Relaxed crystal structures

AlMoO3 (P63/mmc), relaxed in r2SCAN+U:
{"group": "P6_3/mmc", "cell": {"a": 3.191, "c": 11.982}, "sites": [["Mo", "2a", 0, 0, 0], ["Al", "2c", "1/3", "2/3", 0.25], ["O", "2b", 0, 0, 0.25], ["O", "4f", "1/3", "2/3", 0.0917]]}

PaMo3O10 (P6mm), relaxed in r2SCAN+U:
{"group": "P6mm", "cell": {"a": 7.212, "c": 4.149}, "sites": [["Pa", "1a", 0, 0, 0], ["Mo", "3c", 0.5, 0, 0.127], ["O", "1a", 0, 0, 0.5005], ["O", "3c", 0.5, 0, 0.5361], ["O", "6e", 0.1945, 0.8055, 0.0226]]}

Mo2TcO8 (C2/m), relaxed in r2SCAN+U:
{"group": "C2/m", "cell": {"a": 9.363, "b": 5.857, "c": 5.837, "beta": 96.71}, "sites": [["Mo", "4i", 0.3601, 0, 0.299], ["Tc", "2a", 0, 0, 0], ["O", "4i", 0.1685, 0, 0.2353], ["O", "4i", 0.3858, 0, 0.599], ["O", "8j", 0.0934, 0.2375, 0.8328]]}

Mo4Tc6O27 (P-3m1), relaxed in r2SCAN+U:
{"group": "P-3m1", "cell": {"a": 7.218, "c": 15.496}, "sites": [["Tc", "6i", 0.167, 0.833, 0.2988], ["Mo", "2c", 0, 0, 0.1211], ["Mo", "2d", "1/3", "2/3", 0.4648], ["O", "1a", 0, 0, 0], ["O", "6i", 0.1296, 0.8704, 0.1625], ["O", "6i", 0.8806, 0.1194, 0.3085], ["O", "6i", 0.4532, 0.5468, 0.2828], ["O", "6i", 0.1971, 0.8029, 0.4244], ["O", "2d", "1/3", "2/3", 0.5734]]}

Mn2MoO6 (Cm), relaxed in r2SCAN+U:
{"group": "Cm", "cell": {"a": 10.936, "b": 7.137, "c": 7.093, "beta": 118.53}, "sites": [["Mn", "2a", 0, 0, 0], ["Mn", "2a", 0.5003, 0, 0.0031], ["Mn", "4b", 0.2427, 0.2535, 0.9865], ["Mo", "2a", 0.2024, 0, 0.5971], ["Mo", "2a", 0.8052, 0, 0.4085], ["O", "2a", 0.1089, 0, 0.3143], ["O", "2a", 0.3074, 0, 0.0042], ["O", "2a", 0.3836, 0, 0.6876], ["O", "2a", 0.6235, 0, 0.3128], ["O", "2a", 0.7925, 0, 0.9607], ["O", "2a", 0.9058, 0, 0.6887], ["O", "4b", 0.052, 0.2502, 0.9941], ["O", "4b", 0.1546, 0.2119, 0.6805], ["O", "4b", 0.339, 0.2961, 0.2968]]}

NaMoO2 (C2/m), relaxed in HSE06:
{"group": "C2/m", "cell": {"a": 11.352, "b": 3.103, "c": 4.975, "beta": 96.7}, "sites": [["Na", "2a", 0, 0, 0], ["Na", "2d", 0, 0.5, 0.5], ["Mo", "4i", 0.2468, 0, 0.7879], ["O", "4i", 0.1541, 0, 0.3822], ["O", "4i", 0.3697, 0, 0.1282]]}
